Relaxed structures: ReSi3 on amorphous Al2O3

The learned potential PET-MAD made the oxide and the electrode by melting and quenching. DFT then relaxed the atoms toward forces of 0.1 eV/Å.

A periodic stack of oxide and electrode (Al58O87Re22Si64), relaxed in r2SCAN:
231
Lattice="10.5 0 0 0 10.5 0 0 0 27.6886" pbc="T T T"
O 7.513 8.483 0.035
Al 9.894 3.47 0.35
O 1.812 5.951 0.447
O 6.96 5.784 0.59
Al 0.183 6.418 0.621
O 1.18 3.21 1.055
O 4.396 1.863 1.196
O 9.044 2.015 1.185
O 4.057 4.72 1.197
O 6.713 0.293 1.315
O 6.502 3.4 1.347
O 2.27 9.684 1.3
Al 4.925 0.069 1.404
O 9.823 5.017 1.368
Al 9.869 0.436 1.526
Al 7.333 1.882 1.651
Al 7.275 9.085 1.713
Al 2.666 5.561 1.891
O 0.209 7.693 1.899
O 5.486 8.774 1.868
Al 4.853 3.345 2.041
Al 7.025 5.957 2.333
O 8.923 9.655 2.334
O 0.726 1.1 2.378
Al 1.726 8.416 2.389
O 2.995 7.213 2.538
O 7.819 7.506 2.591
Al 2.316 0.4 2.803
Al 1.257 2.879 2.766
O 4.076 0.064 3.004
Al 4.629 7.754 2.979
Al 9.547 4.775 3.107
O 5.532 6.273 3.219
Al 9.417 7.975 3.169
O 1.939 4.671 3.288
O 7.82 4.66 3.268
O 7.145 1.901 3.387
O 2.595 2.06 3.597
O 5.192 3.743 3.75
O 10.283 3.299 3.757
O 1.503 9.543 3.779
O 9.926 6.228 3.912
Al 6.999 3.442 4.354
O 4.34 8.491 4.558
Al 4.647 10.218 4.635
O 9.263 0.415 4.684
Al 5.238 5.334 4.747
Al 7.588 0.893 4.791
O 9.865 8.402 4.87
Al 9.817 2.099 5
Al 2.108 5.061 5.048
Al 0.232 9.964 5.084
O 6.224 0 5.165
O 3.577 5.962 5.153
Al 2.477 1.881 5.348
O 0.82 1.385 5.498
O 8.178 2.514 5.479
Al 9.887 6.755 5.599
O 3.353 0.366 5.665
O 6.524 4.513 5.672
O 2.624 3.566 5.93
O 5.772 6.764 5.998
Al 4.207 7.441 5.951
O 0.919 5.885 6.186
O 8.622 6.275 6.596
Al 7.002 5.815 6.836
O 0.822 9.611 6.759
O 3.271 8.346 7.138
Al 2.582 10.012 7.102
Si 3.197 3.627 7.615
Si 1.056 5.547 7.975
Si 0.035 9.927 8.333
Si 2.476 1.506 8.448
Si 5.343 3.905 8.351
Si 8.507 2.099 8.71
Si 3.791 7.732 8.746
Si 7.144 0.231 8.81
Si 10.107 3.909 8.883
Si 5.616 6.222 9.128
Si 4.875 0.511 9.155
Re 3.12 5.417 9.241
Re 5.901 8.794 9.297
Re 0.308 1.599 9.622
Si 9.732 8.201 9.722
Re 6.367 2.397 10.017
Si 1.606 9.822 10.011
Re 0.416 6.16 10.239
Si 1.807 3.555 10.261
Re 7.545 6.729 10.422
Si 7.897 4.269 10.514
Si 4.256 3.62 10.673
Si 2.461 7.465 10.694
Re 3.137 1.125 10.842
Si 7.738 9.232 10.893
Si 4.426 9.467 11.024
Si 8.721 1.819 11.184
Re 10.284 3.76 11.542
Re 10.007 9.925 11.664
Si 5.339 1.428 11.931
Si 0.821 1.552 11.939
Si 3.714 5.665 11.976
Si 9.131 5.842 11.992
Si 5.922 6.953 12.184
Si 0.111 7.689 12.206
Re 5.921 4.46 12.284
Si 2.021 9.811 12.427
Re 7.535 0.502 12.945
Si 1.835 4.571 12.884
Re 3.749 8.057 12.878
Si 3.05 1.519 13.256
Re 8.145 7.726 13.281
Si 5.956 9.193 13.376
Si 7.441 2.918 13.521
Si 1.715 6.957 13.706
Si 0.125 2.955 13.871
Si 9.347 9.644 13.999
Re 5.186 2.096 14.196
Re 8.954 4.734 14.165
Si 6.764 5.759 14.229
Re 0.82 0.615 14.307
Si 4.607 4.38 14.459
Si 2.4 9.268 14.824
Si 8.964 1.31 14.993
Re 2.365 3.244 14.978
Si 0.72 5.15 15.049
Si 6.61 0.578 15.297
Re 4.689 9.616 15.44
Si 3.901 7.315 15.456
Si 9.309 7.347 15.573
Si 6.46 7.854 15.619
Re 1.373 7.205 16.145
Si 0.253 9.399 16.107
Si 6.19 3.158 16.23
Si 4.124 1.489 16.284
Si 3.074 5.191 16.381
Re 5.581 5.621 16.371
Si 9.022 3.313 16.473
Si 8.006 5.364 16.483
Si 1.736 1.272 16.587
Si 0.883 3.373 17.038
Re 7.762 1.32 17.164
Si 6.458 9.671 17.449
Si 8.921 9.716 17.584
Re 7.718 7.487 17.669
Si 0.696 5.567 17.829
Si 4.035 9.417 17.787
Si 5.537 1.95 18.254
Si 5.095 4.26 18.429
Si 1.36 8.246 18.47
Si 2.061 0.083 18.616
Si 5.616 6.502 18.719
Si 9.079 5.644 18.879
Si 3.544 7.622 19.202
Si 9.564 7.948 19.265
Si 4.178 0.557 19.549
O 2.679 3.736 20.625
O 3.682 8.354 20.752
Al 8.373 4.49 21.026
O 9.27 8.201 21.066
O 6.8 10.2 21.161
Al 1.69 2.516 21.332
O 8.249 2.66 21.315
Al 5.056 9.498 21.28
O 6.752 4.933 21.372
Al 2.272 5.181 21.434
O 0.214 3.518 21.543
O 1.404 6.774 21.502
O 6.066 7.789 21.517
Al 7.595 8.666 21.533
O 0.578 1.068 21.64
Al 5.617 6.086 21.831
Al 7.134 1.346 21.859
O 3.806 5.989 22.094
Al 9.692 2.054 22.219
O 9.413 5.569 22.217
Al 10.275 7.112 22.151
Al 2.802 7.791 22.175
O 5.707 1.83 22.649
O 1.762 9.158 22.639
O 2.678 1.769 22.732
O 8.586 0.693 22.833
Al 1.569 0.367 22.908
O 4.498 9.747 22.909
Al 0.016 4.438 23.176
O 1.766 4.803 23.176
O 7.723 8.549 23.34
Al 4.242 2.191 23.464
O 5.95 6.032 23.684
O 10.034 2.84 23.785
O 4.389 3.923 23.909
Al 3.246 5.404 23.903
O 2.868 7.392 23.957
O 10.472 7.553 23.955
Al 8.297 10.049 24.117
Al 6.574 7.555 24.27
Al 1.441 8.629 24.37
Al 5.13 10.178 24.449
Al 6.013 4.416 24.5
O 0.89 10.442 24.515
O 7.391 3.318 24.607
O 6.803 0.181 24.826
O 9.778 5.075 24.777
O 4.345 1.2 25.021
O 5.247 8.451 25.063
Al 9.44 6.69 25.218
Al 9.325 3.398 25.353
O 9.258 9.451 25.44
Al 7.257 1.764 25.475
O 3.259 5.746 25.627
O 7.63 6.975 25.589
O 8.997 1.523 25.735
Al 3.747 7.516 25.701
Al 10.422 0.448 25.979
O 2.379 8.718 26.041
O 5.709 4.72 26.257
O 0.301 3.275 26.472
O 1.593 0.958 26.828
O 6.262 2.207 26.826
O 3.422 3.211 26.769
Al 4.537 1.754 26.864
O 9.947 7.206 26.893
O 8.512 3.899 26.97
Al 4.068 5.039 27.023
Al 9.089 8.788 27.036
Al 1.789 2.711 27.144
O 4.758 6.971 27.131
Al 6.542 7.065 27.138
Al 2.553 10.019 27.261
Al 6.858 4.072 27.438
O 4.257 10.48 27.369
O 10.061 10.132 27.646

A periodic stack of oxide and electrode (Al58O87Re22Si64), relaxed in r2SCAN:
231
Lattice="10.5 0 0 0 10.5 0 0 0 28.3052" pbc="T T T"
O 6.265 3.548 0.309
O 9.061 4.47 0.348
Al 2.922 5.802 0.384
Al 5.802 1.837 0.48
O 6.545 6.073 0.478
Al 0.314 0.412 0.55
O 4.034 1.364 0.64
O 2.858 4.103 0.674
Al 3.572 10.111 0.811
O 1.751 9.786 0.898
Al 2.709 2.493 1.039
O 1.046 6.087 0.999
Al 1.212 7.903 1.131
Al 5.712 7.552 1.244
Al 7.534 4.818 1.278
O 9.82 8.276 1.355
Al 10.199 5.188 1.537
O 4.184 6.546 1.644
O 4.974 9.335 1.597
O 10.151 1.098 2
O 6.28 1.31 2.085
O 8.776 6.043 2.285
O 0.282 4.043 2.717
O 2.056 7.748 2.726
O 6.687 7.716 2.698
Al 6.33 10.059 2.668
O 2.332 2.231 2.763
Al 8.587 8.007 2.819
O 8.113 9.77 2.77
Al 0.539 2.306 2.932
O 7.337 4.113 2.854
Al 6.6 2.588 3.348
Al 3.374 6.533 3.263
Al 9.196 0.399 3.722
O 2.744 4.94 3.719
Al 8.134 5.478 3.961
O 7.895 1.672 4.069
O 5.009 2.899 4.103
Al 3.121 3.158 4.205
Al 1.231 8.287 4.16
O 10.368 9.381 4.19
O 5.754 9.638 4.249
Al 0.879 4.88 4.327
O 10.492 1.542 4.366
O 8.533 7.304 4.455
Al 6.054 7.674 4.457
O 4.262 7.321 4.625
O 6.492 5.891 4.707
O 9.575 4.828 4.824
O 0.949 6.64 4.847
O 2.378 9.162 5.119
O 1.519 3.424 5.197
O 3.427 1.747 5.588
O 8.765 0.138 5.78
O 7.469 3.574 5.833
Al 8.028 1.816 5.89
Al 0.545 2.111 5.932
Al 5.049 2.49 5.921
Al 2.806 0.147 5.984
Al 10.252 9.787 6.009
Al 5.929 9.978 5.976
O 6.718 8.348 6.107
Al 6.415 4.942 6.217
Al 8.262 7.484 6.25
Al 3.544 8.072 6.179
O 6.271 1.209 6.255
O 1.089 0.469 6.495
Al 9.08 4.378 6.492
O 4.959 4.087 6.589
O 4.252 9.745 6.567
O 9.554 2.641 6.666
Al 0.716 6.819 6.651
O 9.934 8.116 6.66
O 7.959 5.821 6.879
O 2.237 7.401 7.077
O 0.206 5.181 7.245
Si 1.038 4.636 8.7
Si 4.594 7.361 8.659
Si 7.249 2.939 9.146
Si 3.259 5.413 9.385
Si 8.323 8.616 9.436
Si 7.957 0.444 9.547
Si 1.155 2.398 9.514
Si 4.933 3.73 9.622
Si 3.5 1.645 10.148
Si 10.325 0.509 10.185
Si 2.622 7.646 10.22
Re 0.312 8.528 10.238
Si 0.341 6.083 10.341
Si 4.544 9.216 10.282
Si 6.468 7.375 10.458
Si 5.936 1.373 10.703
Si 8.951 3.797 10.688
Si 2.326 9.976 10.919
Si 5.02 5.62 11.43
Re 6.501 3.709 11.503
Re 6.806 9.612 11.48
Si 2.174 3.443 11.641
Si 7.996 5.825 11.733
Re 10.457 2.328 11.931
Re 2.6 5.825 11.882
Si 9.031 8.192 11.903
Si 0.169 4.841 12.444
Si 8.799 0.163 12.452
Re 2.92 1.345 12.583
Si 0.907 7.593 12.61
Si 8.107 2.404 12.667
Re 0.643 10.062 12.736
Si 5.031 0.21 12.801
Si 4.776 2.944 12.964
Si 5.968 8.202 13.437
Si 3.561 7.71 13.732
Re 9.383 6.492 13.833
Si 7.406 4.598 13.85
Si 0.758 1.62 14.142
Si 3.319 5.191 14.086
Si 2.635 9.91 14.248
Si 9.494 9.005 14.307
Re 7.015 10.429 14.258
Re 9.216 3.092 14.676
Si 3.124 2.438 14.768
Si 6.867 2.261 14.922
Si 5.714 6.349 15.14
Re 5.165 4.002 15.174
Si 7.717 7.672 15.436
Si 9.013 0.782 15.546
Si 0.919 7.446 15.617
Si 5.145 0.077 15.711
Si 10.273 5.012 15.716
Re 0.628 10.065 15.768
Re 3.401 6.631 16.016
Re 1.167 2.783 16.224
Re 7.889 5.221 16.25
Re 3.079 0.666 16.513
Si 7.181 10.063 16.753
Si 2.019 4.923 16.869
Si 2.669 8.759 16.859
Si 3.708 3.018 17.042
Si 9.043 2.788 17.089
Si 6.462 3.604 17.339
Si 5.236 7.462 17.541
Si 0.975 0.98 17.836
Si 10.374 8.827 17.809
Re 7.564 7.933 17.857
Re 5.028 9.804 18.015
Re 9.074 0.394 18.052
Re 10.383 4.493 18.209
Re 1.46 7.008 18.282
Si 9.471 6.647 18.397
Si 3.738 6.041 18.508
Si 7.117 5.555 18.6
Si 3.013 0.348 19.1
Si 3.854 3.828 19.285
Si 3.195 8.462 19.341
Si 7.188 9.81 19.347
Si 10.307 2.426 19.4
Re 6.216 3.489 19.687
Si 1.749 4.836 19.664
Si 5.054 1.236 19.751
Si 7.982 1.814 19.825
Si 8.615 4.254 20.184
O 0.661 2.161 20.926
O 3.544 8.359 21.122
Si 6.655 0.526 21.259
O 1.38 4.788 21.344
O 6.55 6.941 21.412
Al 10.25 0.829 21.685
Al 6.119 5.08 21.665
O 0.558 9.69 21.791
Al 4.965 7.554 21.903
Al 2.095 8.876 22.055
O 5.391 3.395 22.159
O 4.486 5.825 22.226
Al 0.492 6.088 22.154
O 9.61 7.187 22.172
Al 0.806 3.307 22.43
O 8.9 0.03 22.504
Al 7.873 6.883 22.557
O 1.736 7.252 22.8
Al 9.611 8.932 22.808
O 6.637 0.665 23.011
Al 3.855 4.306 22.955
O 2.472 3.06 23.122
O 5.315 8.798 23.121
O 10.127 2.031 23.166
O 7.216 5.402 23.278
O 0.218 4.804 23.433
Al 5.703 2.192 23.53
O 7.988 8.338 23.55
O 2.563 9.781 23.555
Al 8.488 1.388 23.711
Al 6.892 9.59 24.085
O 7.35 2.749 24.179
O 4.395 0.949 24.259
Al 4.259 9.592 24.294
O 4.638 3.389 24.375
Al 2.414 6.859 24.394
O 10.439 9.18 24.373
O 3.207 5.343 24.466
Al 3.16 2.192 24.575
Al 7.332 4.441 24.742
Al 1.319 10.225 24.755
O 8.108 0.238 25.097
Al 0.041 5.117 25.118
O 3.44 8.066 25.202
O 1.618 1.369 25.269
O 0.87 6.678 25.334
O 5.77 9.46 25.457
O 8.832 4.881 25.625
Al 4.15 4.512 25.734
Al 0.036 8.176 25.837
O 6.058 4.701 25.982
O 3.134 3.077 26.204
O 1.377 9.312 26.325
O 0.533 4.004 26.431
Al 1.531 2.558 26.646
Al 8.246 0.788 26.783
O 8.982 2.282 26.814
Al 2.879 8.518 26.801
O 9.313 7.739 26.897
Al 9.336 3.887 27.036
Al 5.857 9.653 27.181
O 4.1 5.522 27.263
O 6.562 0.772 27.538
O 4.095 9.585 27.479
Al 5.723 4.987 27.687
O 9.362 10.327 27.87
O 2.445 7.49 28.093
O 1.345 1.811 28.248
O 6.902 8.631 28.239
Al 8.75 8.65 28.223

A periodic stack of oxide and electrode (Al58O87Re22Si64), relaxed in r2SCAN:
231
Lattice="10.5 0 0 0 10.5 0 0 0 28.043" pbc="T T T"
O 4.053 5.218 -0.002
O 4.846 2.328 0.141
O 10.161 7.294 0.107
O 6.967 4.021 0.248
O 2.738 0.209 0.299
Al 0.987 3.115 0.27
Al 5.787 8.364 0.376
O 5.905 10.089 0.375
Al 5.276 4.045 0.545
O 0.416 1.374 0.574
Al 2.474 5.243 0.835
O 7.486 7.839 0.804
Al 5.895 1.137 1.067
Al 8.19 3.327 1.224
O 9.95 3.745 1.224
O 4.405 7.743 1.236
O 1.161 9.063 1.332
O 2.397 3.504 1.441
O 7.667 1.576 1.489
Al 1.254 0.311 1.764
O 1.556 6.164 2.037
Al 0.406 7.55 1.973
O 5.061 3.96 2.35
O 9.374 6.615 2.491
Al 8.442 0.443 2.644
O 4.938 1.338 2.559
Al 3.547 2.696 2.592
Al 7.782 7.486 2.613
Al 9.795 4.849 2.696
O 2.485 0.995 2.805
O 8.069 4.211 2.795
O 6.262 6.512 2.788
O 10.215 0.339 2.879
Al 4.65 7.365 2.91
O 7.838 9.29 2.938
Al 6.403 4.783 3.216
Al 3.946 0.087 3.297
O 4.665 8.995 3.612
O 3.585 6.292 3.836
O 0.617 4.616 3.905
Al 1.774 6.107 3.874
O 0.802 7.684 3.932
O 2.968 3.29 4.175
O 8.158 0.951 4.321
Al 10.141 0.531 4.686
O 7.746 7.501 4.689
Al 7.758 9.257 4.761
O 6.631 4.866 4.94
O 3.868 0.303 5.013
O 10.382 2.235 5.04
Al 1.377 3.232 5.12
Al 0.337 8.539 5.431
O 9.376 9.522 5.356
O 1.168 10.149 5.411
Al 6.985 1.372 5.601
O 5.563 2.388 5.565
Al 3.921 2.935 5.634
Al 4.787 9.29 5.553
O 6.45 10.081 5.643
O 1.992 6.025 5.71
Al 7.678 6.085 5.673
Al 3.816 6.167 5.727
O 9.246 5.277 5.81
O 4.767 7.592 5.906
Al 9.458 3.469 6.051
Al 2.548 0.4 6.191
O 4.386 4.548 6.201
O 2.483 2.152 6.294
O 7.882 2.796 6.328
Al 6.178 3.965 6.482
Al 0.429 5.679 6.511
O 0.598 3.942 6.639
O 0.042 7.428 6.881
O 3.603 9.743 7.094
O 6.952 5.68 7.263
Si 10.242 7.263 8.647
Si 4.158 9.907 8.644
Si 5.777 3.066 8.788
Si 3.675 6.527 8.826
Si 9.232 10.234 8.849
Si 1.044 0.495 8.885
Si 7.097 0.931 8.898
Si 7.292 5.955 8.876
Si 6.154 8.986 9.242
Si 8.167 3.201 9.449
Si 1.683 8.817 9.65
Si 4.323 1.443 9.768
Re 8.28 8.104 9.901
Re 9.294 5.253 10.021
Re 1.628 6.369 10.019
Si 0.793 4 10.334
Si 3.381 4.285 10.315
Re 4.001 8.379 10.546
Re 2.123 2.056 10.702
Si 8.549 1.197 10.848
Re 6.372 4.482 10.782
Si 5.889 6.874 10.763
Re 0.009 10.239 11.103
Re 6.363 10.475 11.28
Si 0.001 7.659 11.403
Si 2.553 10.228 11.454
Si 8.104 6.395 11.673
Si 8.289 3.412 11.861
Si 5.843 2.321 11.959
Si 8.382 9.406 12.06
Si 2.628 6.899 12.177
Re 2.094 4.613 12.46
Si 5.468 8.445 12.544
Si 0.501 1.74 12.604
Si 4.64 4.517 12.708
Si 10.176 4.86 12.65
Si 3.013 2.374 12.866
Si 4.654 0.177 13.028
Si 0.755 9.369 13.208
Re 6.469 6.309 13.382
Re 3.184 8.82 13.496
Si 7.351 1.192 13.7
Si 8.528 7.821 13.759
Re 0.445 7.038 13.879
Re 9.243 2.805 14.021
Re 4.962 2.201 14.297
Si 8.147 4.875 14.44
Si 4.45 6.989 14.517
Re 1.648 2.436 14.877
Si 2.022 5.102 14.868
Si 5.526 4.609 14.999
Si 1.941 10.398 15.042
Si 7.727 9.839 15.177
Si 4.951 0.096 15.537
Si 6.863 7.571 15.499
Si 0.048 8.92 15.499
Si 10.008 1.197 15.602
Si 7.221 2.855 15.614
Si 2.38 7.702 15.604
Si 9.607 6.253 15.881
Si 3.601 3.311 16.08
Re 3.784 5.718 16.422
Si 10.494 3.433 16.477
Si 2.39 1.236 16.993
Si 8.096 4.628 17.024
Re 6.245 9.393 17.127
Re 9.106 9.966 17.085
Re 1.578 9.255 17.39
Si 7.237 1.175 17.525
Re 4.76 1.656 17.56
Re 7.879 7.011 17.574
Si 5.381 7.199 17.631
Si 1.841 6.754 17.803
Si 3.918 9.739 17.781
Si 9.714 1.642 18.096
Si 4.796 4.098 18.093
Re 10.274 5.389 18.15
Si 10.195 8.007 18.299
Si 1.149 0.639 18.929
Si 6.806 5.156 18.911
Si 3.799 6.116 19.037
Si 2.96 2.218 19.197
Si 9.003 3.533 19.232
Si 7.957 9.006 19.174
Si 1.606 4.268 19.334
Si 8.929 6.669 19.82
O 8.621 3.099 20.911
O 1.738 4.708 20.99
Al 7.022 3.969 21.086
Al 2.422 6.413 21.336
O 0.991 7.429 21.594
O 5.234 10.099 21.586
O 5.852 2.779 21.652
Al 0.949 9.104 22.03
O 2.424 10.083 22.024
O 10.157 10.298 22.036
Al 6.081 0.994 22.083
Al 9.308 1.919 22.149
O 0.556 2.413 22.084
Al 8.38 6.661 22.178
O 3.735 7.356 22.168
O 7.84 0.785 22.274
O 7.298 5.213 22.357
Al 4.036 9.162 22.378
Al 1.825 1.189 22.527
O 2.938 2.578 22.506
Al 1.657 3.871 22.617
O 7.955 8.216 22.781
Al 8.627 9.779 22.82
O 4.617 4.786 23.007
Al 4.527 2.987 23.081
O 2.107 5.724 23.14
O 9.588 6.145 23.41
O 5.317 1.426 23.621
Al 0.743 6.82 23.6
Al 6.217 5.001 23.72
Al 3.914 6.329 23.747
O 9.222 2.508 23.845
O 0.871 8.577 23.784
O 4.093 8.939 24.092
O 1.164 0.872 24.205
O 5.793 6.576 24.332
O 1.363 3.678 24.47
O 6.622 3.592 24.649
O 9.108 10.048 24.595
Al 0.263 2.327 24.755
Al 0.424 9.872 24.834
O 4.132 3.188 24.995
Al 9.266 5.962 25.177
Al 5.532 2.074 25.25
Al 8.196 2.962 25.261
O 0.421 6.537 25.439
O 3.371 5.832 25.487
Al 6.571 7.564 25.524
O 6.437 9.338 25.516
Al 4.601 9.662 25.544
Al 2.73 4.005 25.656
O 8.94 4.43 25.796
Al 7.832 10.391 25.825
O 7.203 1.534 25.856
O 8.268 7.259 25.994
O 4.463 0.821 26.058
O 9.917 1.835 26.222
O 0.881 9.761 26.553
O 3.683 8.721 26.709
O 2.254 2.681 26.9
Al 3.903 6.83 26.983
O 5.667 7.233 26.983
Al 0.792 6.434 27.117
Al 10.257 0.473 27.273
O 8.799 9.866 27.278
Al 3.469 1.46 27.361
O 1.242 4.812 27.594
Al 8.695 8.049 27.602
O 2.253 7.147 27.726
Al 2.265 9.068 27.774

A periodic stack of oxide and electrode (Al58O87Re22Si64), relaxed in r2SCAN:
231
Lattice="10.5 0 0 0 10.5 0 0 0 28.7476" pbc="T T T"
O 4.928 2.966 0.047
O 8.339 10.043 0.056
Al 4.05 1.456 0.216
Al 2.26 8.436 0.211
O 6.132 7.655 0.394
Al 10.252 9.983 0.499
O 5.495 0.164 0.556
O 9.042 3.857 0.621
Al 9.645 5.59 0.569
Al 2.465 5.807 0.641
Al 6.475 3.435 0.694
O 1.62 9.943 0.71
Al 5.03 8.996 0.844
O 10.223 1.159 1.032
Al 7.16 0.279 1.087
O 7.426 2.009 1.09
O 0.79 5.308 1.071
O 8.591 6.715 1.371
Al 1.601 1.179 1.472
O 2.812 7.378 1.559
Al 9.153 2.384 1.741
O 6.079 4.877 1.739
Al 6.846 6.516 1.658
O 10.134 8.806 1.839
O 3.485 1.451 1.985
O 2.955 4.742 2.157
O 4.604 9.07 2.539
O 7.353 9.667 2.496
O 0.952 2.632 2.597
Al 1.223 4.384 2.567
Al 8.625 8.22 2.68
Al 4.574 4.889 2.846
Al 3.584 7.743 3.132
O 1.308 0.146 3.15
O 7.217 7.197 3.26
Al 0.691 9.015 3.302
O 8.585 2.251 3.372
Al 4.19 1.918 3.53
O 4.74 6.479 3.498
Al 5.93 9.667 3.689
O 5.694 0.959 3.792
O 0.154 4.922 3.776
O 4.892 3.564 3.978
Al 1.149 1.604 4.09
O 2.052 8.011 4.063
O 9.711 8.442 4.164
Al 7.366 1.551 4.388
O 2.759 2.245 4.584
Al 6.332 7.062 4.829
O 5.54 8.597 4.96
O 7.941 0.117 5.181
O 2.709 5.429 5.241
O 0.266 1.074 5.466
Al 10.369 4.828 5.468
Al 1.917 6.925 5.535
Al 2.662 3.752 5.638
O 6.874 2.666 5.687
Al 5.571 3.867 5.714
O 6.153 5.517 5.754
Al 9.489 7.833 5.817
O 0.218 6.55 5.926
O 7.885 7.202 5.938
Al 9.334 0.269 6.143
O 0.961 3.519 6.088
O 8.846 4.487 6.285
O 4.089 3.464 6.667
O 10.085 9.224 6.798
O 2.31 7.978 6.931
Al 8.053 3.033 6.985
Al 7.626 5.719 6.961
Al 0.602 1.982 7.082
O 9.236 1.746 7.232
O 1.669 0.43 7.524
O 6.866 4.131 7.824
Al 1.174 9.205 7.783
Si 3.484 7.866 8.274
Si 3.845 3.382 8.457
Si 4.638 9.923 8.612
Si 2.557 0.649 9.048
Si 1.475 2.903 9.15
Si 8.759 6.299 9.159
Si 3.984 5.616 9.251
Si 7.175 0.537 9.419
Si 6.523 3.89 9.558
Re 5.158 1.788 9.704
Si 0.077 4.742 9.741
Si 1.91 6.409 10.158
Re 2.332 8.902 10.18
Si 6.673 7.414 10.283
Si 10.416 9.19 10.305
Re 5.622 9.658 10.782
Re 8.445 4.443 10.904
Re 1.178 0.943 11.037
Si 4.232 7.708 11.141
Re 8.563 10.406 11.192
Si 9.585 2.242 11.308
Si 4.352 3.448 11.26
Re 9.071 7.399 11.329
Si 7.154 2.194 11.369
Re 5.364 5.632 11.492
Si 3.761 0.901 11.584
Si 1.974 3.247 11.645
Re 0.715 5.394 12.031
Si 0.949 7.788 12.147
Si 7.307 8.624 12.292
Si 7.613 5.852 12.617
Si 3.171 5.563 12.68
Si 2.227 9.803 12.684
Si 6.104 0.094 13.046
Si 10.255 0.177 13.088
Si 8.791 3.781 13.299
Re 0.44 2.537 13.427
Re 5.133 8.182 13.382
Re 8.039 1.443 13.625
Si 9.754 6.841 13.626
Si 5.707 5.793 14.069
Re 3.995 0.458 14.227
Si 2.799 2.654 14.216
Si 2.813 7.297 14.423
Si 0.318 4.805 14.484
Si 5.786 2.088 14.693
Re 0.612 8.652 14.727
Si 1.588 0.579 14.753
Si 7.126 7.919 14.857
Si 8.716 9.783 14.902
Si 3.52 4.745 14.998
Re 8.136 5.628 15.098
Si 7.921 3.206 15.584
Si 4.577 8.662 15.687
Si 0.075 2.202 15.81
Re 1.684 5.968 16.21
Si 9.857 7.035 16.159
Re 5.623 4.337 16.293
Si 4.336 0.505 16.499
Re 8.454 1.031 16.619
Si 1.966 3.551 16.632
Si 2.303 8.358 16.618
Si 0.254 10.289 16.581
Si 6.298 2.165 17.204
Re 6.407 7.376 17.18
Si 6.752 9.843 17.238
Si 4.08 6.164 17.257
Re 9.882 4.012 17.364
Si 7.642 5.159 17.461
Si 4.37 3.306 18.295
Si 0.279 6.141 18.334
Si 8.762 7.785 18.442
Si 4.558 8.568 18.521
Re 5.005 0.703 18.67
Si 9.374 10.149 18.664
Si 1.324 3.096 18.845
Re 2.492 7.166 18.834
Si 1.284 9.638 18.755
Si 2.592 1.048 18.959
Si 7.546 1.101 19.15
Si 8.672 3.162 19.18
Si 2.777 4.777 19.605
Si 6.586 7.582 19.621
O 8.568 4 20.57
Si 5.431 9.498 20.595
Si 4.031 7.532 20.68
Si 5.784 5.917 21.038
Al 9.866 7.277 21.007
O 0.448 8.579 21.41
O 2.807 4.4 21.495
O 0.2 5.729 21.621
O 0.438 2.862 21.794
Al 9.786 4.21 21.753
O 9.28 0.461 21.989
O 8.668 7.829 22.29
Al 2.123 2.983 22.523
Al 1.866 5.675 22.52
O 6.672 6.195 22.53
Al 0.034 1.355 22.688
Al 4.597 4.587 22.701
Al 9.107 9.484 22.812
Al 1.259 8.62 22.89
O 1.87 1.252 22.998
O 8.978 4.243 23.346
O 3.699 6.022 23.382
Al 7.201 7.696 23.444
O 2.87 9.135 23.386
O 3.712 3.163 23.569
O 1.405 7.015 23.602
O 6.053 3.901 23.743
O 1.437 4.229 23.737
Al 7.429 5.014 23.652
O 5.539 8.348 23.937
O 7.681 9.419 23.926
O 0.14 9.605 23.872
Al 3.896 7.735 24.016
Al 2.79 0.243 24.12
O 9.939 1.994 24.232
O 4.501 0.607 24.522
Al 5.278 2.45 24.634
Al 10.205 3.726 24.697
O 7.799 6.411 24.734
Al 6.137 10.027 24.66
O 6.789 1.371 24.934
Al 2.83 3.942 25.146
Al 1.056 6.455 25.238
Al 8.542 1.567 25.256
O 10.246 5.331 25.4
O 1.843 0.043 25.74
O 10.47 7.771 25.729
Al 0.242 9.601 25.72
O 2.516 5.599 25.767
O 3.464 8.104 25.788
O 9.083 0.037 25.93
O 1.763 2.789 25.896
O 4.494 3.501 25.955
Al 9.068 6.623 26.042
O 8.893 3.091 26.157
O 5.852 9.302 26.431
Al 4.103 9.591 26.692
O 5.267 6.298 26.776
Al 2.236 1.473 26.91
Al 3.432 6.591 26.933
O 7.999 7.865 26.913
O 3.862 0.755 27.235
Al 6.279 7.657 27.211
Al 8.683 9.436 27.238
Al 5.007 4.368 27.447
Al 8.527 4.017 27.574
O 9.176 5.65 27.608
O 10.45 9.409 27.58
O 6.806 4.197 27.852
O 1.953 7.027 27.982
O 3.652 5.239 28.226
O 3.87 8.787 28.283
O 2.201 1.866 28.638
